Relaxed crystal structures

CsV2O5 (Pmmn), relaxed in r2SCAN:
{"group": "Pmmn", "origin": 2, "cell": {"a": 10.875, "b": 3.726, "c": 6.595}, "sites": [["Cs", "2b", 0.25, 0.75, 0.8961], ["V", "4f", 0.4057, 0.25, 0.4065], ["O", "2a", 0.25, 0.25, 0.4986], ["O", "4f", 0.5696, 0.25, 0.5162], ["O", "4f", 0.4064, 0.25, 0.1627]]}

CsVWO6 (P21/m), relaxed in r2SCAN:
{"group": "P2_1/m", "cell": {"a": 3.835, "b": 7.606, "c": 9.736, "beta": 89.05}, "sites": [["W", "2a", 0, 0, 0], ["O", "2b", 0.5, 0, 0], ["O", "2e", 0.0036, 0.25, 0.9745], ["O", "4f", -0.0052, 0.03, 0.1931], ["V", "2e", 0.0667, 0.25, 0.2756], ["O", "2e", 0.0095, 0.25, 0.4414], ["O", "2e", 0.494, 0.25, 0.2535], ["Cs", "2e", 0.4973, 0.75, 0.3222]]}

V3O7 (P63/m), relaxed in r2SCAN:
{"group": "P6_3/m", "cell": {"a": 9.98, "c": 3.578}, "sites": [["V", "6h", 0.1235, 0.5071, 0.25], ["O", "2c", "1/3", "2/3", 0.25], ["O", "6h", 0.1423, 0.3607, 0.25], ["O", "6h", 0.5458, 0.0958, 0.25]]}

Cs2V2O5 (C2/m), relaxed in r2SCAN:
{"group": "C2/m", "cell": {"a": 11.032, "b": 3.873, "c": 7.516, "beta": 102.14}, "sites": [["Cs", "4i", 0.6007, 0, 0.3354], ["V", "4i", 0.8521, 0, 0.0853], ["O", "2a", 0, 0, 0], ["O", "4i", 0.6792, 0, 0.9726], ["O", "4i", 0.8771, 0, 0.3116]]}

CsV2O5 (P21/m), relaxed in r2SCAN:
{"group": "P2_1/m", "cell": {"a": 7.276, "b": 3.723, "c": 10.424, "beta": 95.63}, "sites": [["Cs", "2e", 0.03, 0.25, 0.2445], ["V", "2e", 0.4554, 0.25, 0.6075], ["V", "2e", 0.6134, 0.25, 0.9258], ["O", "2e", 0.2409, 0.25, 0.6368], ["O", "2e", 0.46, 0.25, 0.0659], ["O", "2e", 0.4884, 0.25, 0.4273], ["O", "2e", 0.6081, 0.25, 0.754], ["O", "2e", 0.8293, 0.25, 0.9771]]}
